Relaxed structures from a DFT study of Bi on N's site at the coherent twin boundary on (111) in BN (F-43m)

They can include metastable forms and reference structures, such as a clean host or a free molecule. Learned potentials proposed many of the starting structures, and made any amorphous part.

A guest at one site (B192BiN191), relaxed in r2SCAN:
384
Lattice="7.6573 -4.4209 0 0 8.8419 0 0 0 33.382" pbc="T T T"
N 3.828 -2.21 1.537
N 6.381 -2.21 1.537
N 0 0 1.537
N 2.552 0 1.537
N 5.105 0 1.537
N 1.276 2.211 1.537
N 3.828 2.211 1.537
N 6.381 2.211 1.537
N 0 4.421 1.537
N 2.552 4.421 1.537
N 5.105 4.421 1.537
N 1.276 6.632 1.537
B 5.105 -2.947 2.055
B 1.276 -0.737 2.055
B 3.828 -0.737 2.055
B 6.381 -0.737 2.055
B 0 1.474 2.055
B 2.552 1.474 2.055
B 5.105 1.474 2.055
B 1.276 3.684 2.055
B 3.828 3.684 2.055
B 6.381 3.684 2.055
B 0 5.895 2.055
B 2.552 5.895 2.055
N 5.105 -2.947 3.613
N 1.276 -0.737 3.613
N 3.828 -0.737 3.613
N 6.381 -0.737 3.613
N 0 1.474 3.613
N 2.552 1.474 3.613
N 5.105 1.474 3.613
N 1.276 3.684 3.613
N 3.828 3.684 3.613
N 6.381 3.684 3.613
N 0 5.895 3.613
N 2.552 5.895 3.613
B 6.381 -3.684 4.131
B 2.552 -1.473 4.131
B 5.105 -1.474 4.131
B 1.276 0.737 4.131
B 3.828 0.737 4.131
B 6.381 0.737 4.131
B 0 2.947 4.131
B 2.552 2.947 4.131
B 5.105 2.947 4.131
B 1.276 5.158 4.131
B 3.828 5.158 4.131
B 0 7.368 4.131
N 6.381 -3.684 5.689
N 2.552 -1.474 5.689
N 5.105 -1.474 5.689
N 1.276 0.737 5.69
N 3.829 0.737 5.69
N 6.381 0.737 5.689
N 0 2.947 5.689
N 2.552 2.948 5.69
N 5.105 2.947 5.689
N 1.276 5.158 5.689
N 3.828 5.158 5.689
N 0 7.368 5.689
B 3.829 -2.21 6.207
B 6.381 -2.211 6.207
B -0.001 0 6.207
B 2.552 0 6.208
B 5.105 0 6.207
B 1.276 2.211 6.208
B 3.828 2.211 6.208
B 6.381 2.21 6.207
B 0 4.421 6.207
B 2.552 4.422 6.207
B 5.104 4.421 6.207
B 1.276 6.631 6.207
N 3.829 -2.21 7.764
N 6.381 -2.211 7.764
N 2.552 0 7.765
N 5.106 -0.001 7.765
N 1.276 2.211 7.765
N 3.829 2.211 7.765
N 6.381 2.21 7.764
N 0 4.422 7.764
N 2.552 4.423 7.765
N 5.104 4.422 7.764
N 7.656 4.42 7.765
N 1.275 6.632 7.764
B 5.105 -2.947 8.289
B 7.656 -2.948 8.287
B 3.83 -0.738 8.287
B 6.384 -0.739 8.286
B 2.552 1.474 8.288
B 5.106 1.473 8.287
B 1.276 3.686 8.287
B 3.829 3.686 8.287
B 6.378 3.682 8.286
B 0 5.895 8.289
B 2.552 5.898 8.286
B 1.275 8.104 8.287
N 5.105 -2.947 9.864
N 7.654 -2.95 9.857
N 3.832 -0.738 9.857
N 6.388 -0.741 9.856
N 2.552 1.474 9.858
N 5.108 1.471 9.857
N 1.276 3.688 9.857
N 3.828 3.688 9.857
N 6.374 3.68 9.856
N 0 5.895 9.864
N 2.552 5.903 9.856
N 1.272 8.103 9.857
B 3.83 -2.208 10.384
B 6.383 -2.213 10.384
B 2.552 -0.004 10.376
B 5.116 -0.007 10.371
B 1.273 2.213 10.376
B 3.832 2.213 10.376
B 6.379 2.208 10.384
B 0.003 4.421 10.384
B 2.552 4.435 10.371
B 5.102 4.421 10.384
B 7.645 4.414 10.371
B 1.275 6.634 10.384
N 2.552 -0.009 11.927
N 5.127 -0.013 11.918
N 1.268 2.215 11.927
N 3.836 2.215 11.927
N 2.552 4.447 11.918
N 7.635 4.408 11.918
N 3.831 -2.207 11.95
N 6.383 -2.214 11.95
N 6.379 2.206 11.95
N 0.004 4.421 11.95
N 5.1 4.421 11.95
N 1.273 6.635 11.95
B 1.24 0.716 12.418
B 3.864 0.716 12.418
B 2.552 2.989 12.418
B 2.552 -1.473 12.469
B 5.112 -1.477 12.467
B 6.388 0.732 12.467
B 0 2.947 12.469
B 5.104 2.947 12.469
B 7.65 2.944 12.467
B 1.276 5.166 12.467
B 3.828 5.166 12.467
B 6.374 5.153 12.467
N 1.225 0.708 13.938
N 3.879 0.708 13.938
N 2.552 3.006 13.938
N 5.111 -1.479 14.041
N 7.654 -1.472 14.046
N 6.389 0.734 14.041
N 5.108 2.949 14.046
N 7.651 2.941 14.041
N 1.274 5.166 14.041
N 3.83 5.166 14.041
N 6.373 5.155 14.041
N 2.552 7.364 14.046
B 2.552 1.474 14.176
B 5.105 -2.947 14.572
B 7.633 -2.943 14.558
B 3.837 -0.759 14.558
B 6.377 -0.735 14.576
B 5.128 1.478 14.558
B 1.261 3.702 14.558
B 3.844 3.702 14.558
B 6.385 3.686 14.576
B 0 5.895 14.572
B 2.552 5.89 14.576
B 1.268 8.082 14.558
Bi 2.552 1.474 16.147
N 5.105 -2.947 16.152
N 7.545 -2.934 16.161
N 3.873 -0.841 16.161
N 6.369 -0.73 16.152
N 5.217 1.487 16.161
N 6.393 3.691 16.152
N 1.209 3.775 16.161
N 3.896 3.775 16.161
N 0 5.895 16.152
N 2.552 5.881 16.152
N 1.231 8.001 16.161
B 6.326 -2.204 16.679
B 5.119 -0.008 16.689
B 7.624 0.045 16.679
B 6.436 2.217 16.679
B 2.552 4.437 16.689
B 7.643 4.413 16.689
B 5.138 4.465 16.679
B 1.254 6.581 16.679
B 3.85 6.581 16.679
B 2.552 -0.371 16.821
B 0.955 2.396 16.821
B 4.15 2.396 16.821
N 6.362 -2.202 18.27
N 2.552 -0.08 18.349
N 0.002 0.001 18.26
N 5.103 0.001 18.26
N 7.64 0.012 18.27
N 6.399 2.219 18.27
N 1.206 2.251 18.349
N 3.898 2.251 18.349
N 2.552 4.419 18.26
N 5.121 4.433 18.27
N 1.274 6.611 18.27
N 3.83 6.611 18.27
B 6.381 -3.674 18.789
B 5.096 -1.478 18.789
B 7.62 -1.452 18.841
B 1.261 0.728 18.808
B 3.844 0.728 18.808
B 6.38 0.747 18.789
B 2.552 2.965 18.808
B 5.141 2.969 18.841
B 1.268 5.152 18.789
B 3.837 5.152 18.789
B 2.552 7.326 18.841
B 0.009 7.364 18.789
N 6.385 -3.679 20.357
N 5.098 -1.472 20.357
N 7.634 -1.46 20.386
N 1.273 0.735 20.364
N 3.832 0.735 20.364
N 6.377 0.742 20.357
N 2.552 2.951 20.364
N 5.127 2.961 20.386
N 1.274 5.152 20.357
N 3.83 5.152 20.357
N 2.552 7.342 20.386
N 0.006 7.37 20.357
B 5.105 -2.947 20.875
B 7.652 -2.943 20.885
B 3.827 -0.743 20.885
B 6.369 -0.73 20.89
B 2.552 1.474 20.878
B 5.11 1.478 20.885
B 1.27 3.687 20.885
B 3.835 3.687 20.885
B 6.392 3.691 20.89
B 0 5.895 20.875
B 2.552 5.881 20.89
B 1.277 8.099 20.885
N 5.105 -2.947 22.438
N 7.656 -2.946 22.443
N 3.828 -0.738 22.443
N 6.374 -0.733 22.446
N 2.552 1.474 22.438
N 5.105 1.475 22.443
N 1.275 3.685 22.443
N 3.83 3.685 22.443
N 6.388 3.688 22.446
N 0 5.895 22.438
N 2.552 5.887 22.446
N 1.276 8.104 22.443
B 6.379 -2.209 22.959
B 0.002 0.001 22.963
B 2.552 0 22.959
B 5.103 0.001 22.963
B 7.655 0.001 22.959
B 1.276 2.211 22.959
B 3.829 2.211 22.959
B 6.383 2.212 22.959
B 2.552 4.419 22.963
B 5.107 4.422 22.959
B 1.276 6.629 22.959
B 3.828 6.629 22.959
N 3.829 -2.211 24.517
N 6.38 -2.21 24.517
N 0.001 0.001 24.52
N 2.552 0 24.517
N 5.103 0.001 24.52
N 7.656 0.001 24.517
N 1.276 2.211 24.517
N 3.828 2.211 24.517
N 6.382 2.211 24.517
N 2.552 4.42 24.52
N 5.105 4.422 24.517
N 1.276 6.631 24.517
B 6.381 -3.684 25.041
B 2.552 -1.474 25.04
B 5.104 -1.473 25.041
B 1.276 0.737 25.041
B 3.828 0.737 25.041
B 6.381 0.737 25.041
B 0 2.948 25.04
B 2.552 2.947 25.041
B 5.105 2.948 25.04
B 1.276 5.157 25.041
B 3.829 5.157 25.041
B 0 7.368 25.041
N 6.381 -3.684 26.611
N 2.552 -1.474 26.611
N 5.104 -1.474 26.611
N 1.276 0.737 26.612
N 3.828 0.737 26.612
N 6.381 0.737 26.611
N 0 2.948 26.611
N 2.552 2.947 26.612
N 5.105 2.948 26.611
N 1.276 5.158 26.611
N 3.829 5.158 26.611
N 0 7.368 26.611
B 3.828 -2.21 27.132
B 6.381 -2.21 27.132
B 0 0 27.132
B 2.552 0 27.132
B 5.105 0 27.132
B 1.276 2.211 27.132
B 3.828 2.211 27.132
B 6.381 2.211 27.132
B 0 4.421 27.132
B 2.552 4.421 27.132
B 5.105 4.421 27.132
B 1.276 6.632 27.132
N 3.828 -2.21 28.689
N 6.381 -2.21 28.689
N 0 0 28.689
N 2.552 0 28.69
N 5.105 0 28.689
N 1.276 2.211 28.69
N 3.828 2.211 28.69
N 6.381 2.211 28.689
N 0 4.421 28.689
N 2.552 4.421 28.689
N 5.105 4.421 28.689
N 1.276 6.632 28.689
B 5.105 -2.947 29.208
B 1.276 -0.737 29.208
B 3.828 -0.737 29.208
B 6.381 -0.737 29.208
B 0 1.474 29.208
B 2.552 1.474 29.208
B 5.105 1.474 29.208
B 1.276 3.684 29.208
B 3.828 3.684 29.208
B 6.381 3.684 29.208
B 0 5.895 29.208
B 2.552 5.895 29.208
N 5.105 -2.947 30.766
N 1.276 -0.737 30.766
N 3.828 -0.737 30.766
N 6.381 -0.737 30.766
N 0 1.474 30.766
N 2.552 1.474 30.766
N 5.105 1.474 30.766
N 1.276 3.684 30.766
N 3.828 3.684 30.766
N 6.381 3.684 30.766
N 0 5.895 30.766
N 2.552 5.895 30.766
B 6.381 -3.684 31.284
B 2.552 -1.473 31.284
B 5.105 -1.473 31.284
B 1.276 0.737 31.284
B 3.828 0.737 31.284
B 6.381 0.737 31.284
B 0 2.947 31.284
B 2.552 2.947 31.284
B 5.105 2.947 31.284
B 1.276 5.158 31.284
B 3.828 5.158 31.284
B 0 7.368 31.284
N 6.381 -3.684 32.842
N 2.552 -1.473 32.842
N 5.105 -1.473 32.842
N 1.276 0.737 32.842
N 3.828 0.737 32.842
N 6.381 0.737 32.842
N 0 2.947 32.842
N 2.552 2.947 32.842
N 5.105 2.947 32.842
N 1.276 5.158 32.842
N 3.828 5.158 32.842
N 0 7.368 32.842
B 3.828 -2.21 33.36
B 6.381 -2.21 33.36
B 0 0 33.36
B 2.552 0 33.36
B 5.105 0 33.36
B 1.276 2.211 33.36
B 3.828 2.211 33.36
B 6.381 2.211 33.36
B 0 4.421 33.36
B 2.552 4.421 33.36
B 5.105 4.421 33.36
B 1.276 6.632 33.36

A guest at one site (B192BiN191), relaxed in r2SCAN:
384
Lattice="7.6573 -4.4209 0 0 8.8419 0 0 0 33.382" pbc="T T T"
N 3.841 -2.217 1.546
Bi 0 0 1.541
N 5.105 0 1.546
N 3.817 2.204 1.546
N 0 4.435 1.546
N 2.553 4.421 1.546
N 6.337 -2.107 1.555
N 2.665 -0.013 1.555
N 6.314 2.12 1.555
N 1.321 2.314 1.555
N 4.993 4.408 1.555
N 1.344 6.541 1.555
B 5.091 -2.939 2.083
B 3.884 -0.743 2.073
B 6.359 -0.686 2.073
B 5.072 1.429 2.073
B 2.567 1.482 2.083
B 1.299 3.735 2.073
B 3.774 3.678 2.073
B 0 5.878 2.083
B 2.586 5.85 2.073
B 1.598 -0.922 2.215
B 0 1.845 2.215
B 6.06 3.499 2.215
N 5.107 -2.948 3.654
N 1.346 -0.777 3.743
N 3.848 -0.745 3.664
N 6.379 -0.716 3.664
N 2.551 1.473 3.654
N 5.088 1.462 3.664
N 0 1.554 3.743
N 6.312 3.644 3.743
N 1.278 3.705 3.664
N 3.81 3.676 3.664
N 0 5.897 3.654
N 2.569 5.883 3.664
B 6.366 -3.675 4.202
B 2.589 -1.495 4.235
B 5.114 -1.469 4.183
B 1.292 0.746 4.202
B 3.828 0.727 4.183
B 6.373 0.742 4.183
B 5.068 2.926 4.235
B 0 2.99 4.235
B 2.544 2.952 4.183
B 3.829 5.148 4.183
B 1.285 5.163 4.183
B 0 7.351 4.202
N 6.378 -3.682 5.758
N 2.575 -1.487 5.78
N 5.111 -1.475 5.751
N 1.28 0.739 5.758
N 3.825 0.732 5.751
N 6.379 0.743 5.751
N 2.546 2.946 5.751
N 5.082 2.934 5.78
N 0 2.974 5.78
N 1.278 5.164 5.751
N 3.833 5.153 5.751
N 0 7.365 5.758
B 3.84 -2.217 6.283
B 6.382 -2.204 6.279
B 0 0 6.271
B 2.558 -0.004 6.279
B 5.105 0 6.269
B 1.275 2.217 6.279
B 3.817 2.204 6.283
B 6.375 2.208 6.279
B 0 4.434 6.283
B 2.553 4.421 6.269
B 5.1 4.417 6.279
B 1.283 6.629 6.279
N 3.836 -2.214 7.839
N 6.382 -2.209 7.836
N 0 0 7.832
N 2.554 -0.001 7.836
N 5.105 0 7.831
N 1.276 2.212 7.836
N 3.822 2.207 7.839
N 6.38 2.21 7.836
N 0 4.429 7.839
N 2.553 4.421 7.831
N 5.104 4.42 7.836
N 1.278 6.631 7.836
B 5.107 -2.948 8.361
B 1.277 -0.737 8.357
B 3.831 -0.738 8.358
B 6.382 -0.734 8.358
B 0 1.474 8.357
B 2.551 1.473 8.361
B 5.103 1.473 8.358
B 1.276 3.687 8.358
B 3.827 3.683 8.358
B 6.381 3.684 8.357
B 0 5.897 8.361
B 2.555 5.894 8.358
N 5.106 -2.948 9.931
N 1.276 -0.737 9.928
N 3.83 -0.737 9.929
N 6.381 -0.736 9.929
N 0 1.474 9.928
N 2.552 1.473 9.931
N 5.105 1.473 9.929
N 1.277 3.685 9.929
N 3.828 3.684 9.929
N 6.381 3.684 9.928
N 0 5.896 9.931
N 2.553 5.894 9.929
B 0 0 10.449
B 5.105 0 10.45
B 2.553 4.421 10.45
B 3.829 -2.211 10.45
B 6.382 -2.21 10.45
B 2.553 0 10.45
B 1.276 2.211 10.45
B 3.828 2.21 10.45
B 6.381 2.211 10.45
B 0 4.422 10.45
B 5.105 4.421 10.45
B 1.277 6.632 10.45
N 3.829 -2.21 12.007
N 6.382 -2.21 12.007
N 0 0 12.007
N 2.553 0 12.007
N 5.105 0 12.007
N 1.276 2.211 12.007
N 3.829 2.211 12.007
N 6.381 2.211 12.007
N 0 4.421 12.007
N 2.553 4.421 12.007
N 5.105 4.421 12.007
N 1.277 6.632 12.007
B 6.381 -3.684 12.525
B 2.553 -1.473 12.526
B 5.105 -1.473 12.525
B 1.276 0.737 12.525
B 3.829 0.737 12.525
B 6.381 0.737 12.525
B 0 2.948 12.526
B 2.553 2.948 12.525
B 5.105 2.947 12.526
B 1.277 5.158 12.525
B 3.829 5.158 12.525
B 0 7.369 12.525
N 6.381 -3.684 14.083
N 2.553 -1.473 14.084
N 5.105 -1.473 14.083
N 1.276 0.737 14.083
N 3.829 0.737 14.083
N 6.381 0.737 14.083
N 0 2.948 14.084
N 2.553 2.948 14.083
N 5.105 2.948 14.084
N 1.277 5.158 14.083
N 3.829 5.158 14.083
N 0 7.369 14.083
B 5.105 -2.947 14.602
B 1.276 -0.737 14.602
B 3.829 -0.737 14.602
B 6.381 -0.737 14.602
B 0 1.474 14.602
B 2.553 1.474 14.602
B 5.105 1.474 14.602
B 1.276 3.684 14.602
B 3.829 3.684 14.602
B 6.381 3.684 14.602
B 0 5.895 14.602
B 2.553 5.895 14.602
N 5.105 -2.947 16.16
N 1.276 -0.737 16.16
N 3.829 -0.737 16.16
N 6.381 -0.737 16.16
N 0 1.474 16.16
N 2.553 1.474 16.16
N 5.105 1.474 16.16
N 1.276 3.684 16.16
N 3.829 3.684 16.16
N 6.381 3.684 16.16
N 0 5.895 16.16
N 2.553 5.895 16.16
B 3.829 -2.21 16.678
B 6.381 -2.21 16.678
B 0 0 16.678
B 2.553 0 16.678
B 5.105 0 16.678
B 1.276 2.211 16.678
B 3.829 2.211 16.678
B 6.381 2.211 16.678
B 0 4.421 16.678
B 2.553 4.421 16.678
B 5.105 4.421 16.678
B 1.276 6.632 16.678
N 3.829 -2.21 18.236
N 6.381 -2.21 18.236
N 0 0 18.236
N 2.553 0 18.236
N 5.105 0 18.236
N 1.276 2.211 18.236
N 3.829 2.211 18.236
N 6.381 2.211 18.236
N 0 4.421 18.236
N 2.553 4.421 18.236
N 5.105 4.421 18.236
N 1.276 6.632 18.236
B 6.381 -3.684 18.754
B 2.553 -1.473 18.754
B 5.105 -1.473 18.754
B 1.276 0.737 18.754
B 3.829 0.737 18.754
B 6.381 0.737 18.754
B 0 2.947 18.754
B 2.553 2.948 18.754
B 5.105 2.948 18.754
B 1.276 5.158 18.754
B 3.829 5.158 18.754
B 0 7.368 18.754
N 6.381 -3.684 20.312
N 2.553 -1.473 20.312
N 5.105 -1.473 20.312
N 1.276 0.737 20.312
N 3.829 0.737 20.312
N 6.381 0.737 20.312
N 0 2.947 20.312
N 2.553 2.947 20.312
N 5.105 2.947 20.312
N 1.276 5.158 20.312
N 3.829 5.158 20.312
N 0 7.368 20.312
B 5.105 -2.947 20.83
B 1.276 -0.737 20.83
B 3.829 -0.737 20.83
B 6.381 -0.737 20.83
B 0 1.474 20.83
B 2.553 1.474 20.83
B 5.105 1.474 20.83
B 1.276 3.684 20.83
B 3.829 3.684 20.83
B 6.381 3.684 20.83
B 0 5.895 20.83
B 2.553 5.895 20.83
N 5.105 -2.947 22.388
N 1.276 -0.737 22.389
N 3.829 -0.737 22.388
N 6.381 -0.737 22.388
N 0 1.474 22.389
N 2.553 1.474 22.388
N 5.105 1.474 22.388
N 1.277 3.684 22.388
N 3.829 3.684 22.388
N 6.381 3.684 22.389
N 0 5.895 22.388
N 2.553 5.895 22.388
B 3.829 -2.21 22.906
B 6.381 -2.21 22.906
B 0 0 22.907
B 2.553 0 22.906
B 5.105 0 22.906
B 1.277 2.211 22.906
B 3.829 2.211 22.906
B 6.381 2.21 22.906
B 0 4.421 22.906
B 2.553 4.421 22.906
B 5.105 4.421 22.906
B 1.276 6.631 22.906
N 3.829 -2.21 24.464
N 6.381 -2.21 24.464
N 0 0 24.465
N 2.553 0 24.464
N 5.105 0 24.464
N 1.277 2.211 24.464
N 3.829 2.211 24.464
N 6.382 2.21 24.464
N 0 4.421 24.464
N 2.553 4.421 24.464
N 5.105 4.421 24.464
N 1.276 6.631 24.464
B 6.381 -3.684 24.987
B 2.552 -1.473 24.986
B 5.105 -1.473 24.987
B 1.277 0.737 24.987
B 3.83 0.737 24.987
B 6.381 0.736 24.987
B 0 2.947 24.986
B 2.553 2.948 24.987
B 5.106 2.948 24.986
B 1.277 5.157 24.987
B 3.828 5.158 24.987
B 0 7.368 24.987
N 6.381 -3.684 26.558
N 2.551 -1.473 26.556
N 5.104 -1.473 26.558
N 1.277 0.737 26.558
N 3.83 0.738 26.558
N 6.381 0.735 26.558
N 0 2.946 26.556
N 2.554 2.948 26.558
N 5.106 2.948 26.556
N 1.276 5.156 26.558
N 3.828 5.159 26.558
N 0 7.368 26.558
B 3.825 -2.208 27.078
B 6.38 -2.21 27.078
B 0 0 27.079
B 2.554 0.001 27.078
B 5.105 0 27.081
B 1.278 2.211 27.078
B 3.833 2.213 27.078
B 6.381 2.209 27.078
B 0 4.417 27.078
B 2.553 4.421 27.081
B 5.104 4.422 27.078
B 1.276 6.63 27.078
N 3.822 -2.206 28.634
N 6.378 -2.209 28.634
N 0 0 28.636
N 2.556 0.002 28.634
N 5.105 0 28.642
N 1.28 2.212 28.634
N 3.836 2.215 28.634
N 6.382 2.207 28.634
N 0 4.413 28.634
N 2.553 4.421 28.642
N 5.102 4.423 28.634
N 1.276 6.628 28.634
B 5.094 -2.94 29.146
B 2.564 1.481 29.146
B 0 5.881 29.146
B 1.28 -0.739 29.151
B 3.827 -0.734 29.159
B 6.38 -0.739 29.159
B 0 1.478 29.151
B 5.108 1.474 29.159
B 1.278 3.681 29.159
B 3.831 3.687 29.159
B 6.378 3.682 29.151
B 2.55 5.895 29.159
N 5.083 -2.934 30.694
N 1.284 -0.741 30.703
N 3.827 -0.733 30.726
N 6.379 -0.74 30.726
N 0 1.483 30.703
N 2.575 1.487 30.694
N 5.109 1.473 30.726
N 1.279 3.681 30.726
N 3.831 3.688 30.726
N 6.373 3.68 30.703
N 0 5.869 30.694
N 2.548 5.894 30.726
B 6.345 -3.663 31.194
B 2.552 -1.473 31.244
B 5.098 -1.47 31.243
B 3.836 0.741 31.243
B 6.382 0.729 31.243
B 1.312 0.758 31.194
B 0 2.947 31.244
B 5.106 2.948 31.244
B 2.56 2.951 31.243
B 1.276 5.15 31.243
B 3.822 5.162 31.243
B 0 7.327 31.194
N 6.33 -3.655 32.714
N 1.327 0.766 32.714
N 0 7.31 32.714
N 2.556 -1.475 32.822
N 5.099 -1.468 32.817
N 3.837 0.74 32.817
N 6.379 0.729 32.817
N 5.102 2.946 32.822
N 0 2.951 32.822
N 2.559 2.953 32.817
N 1.278 5.15 32.817
N 3.821 5.16 32.817
B 0 0 32.952
B 6.373 -2.188 33.334
B 2.576 -0.004 33.334
B 5.105 0 33.347
B 1.285 2.233 33.334
B 6.366 2.192 33.334
B 2.553 4.421 33.347
B 5.082 4.417 33.334
B 1.292 6.613 33.334
B 3.833 -2.213 33.352
B 3.825 2.208 33.352
B 0 4.426 33.352
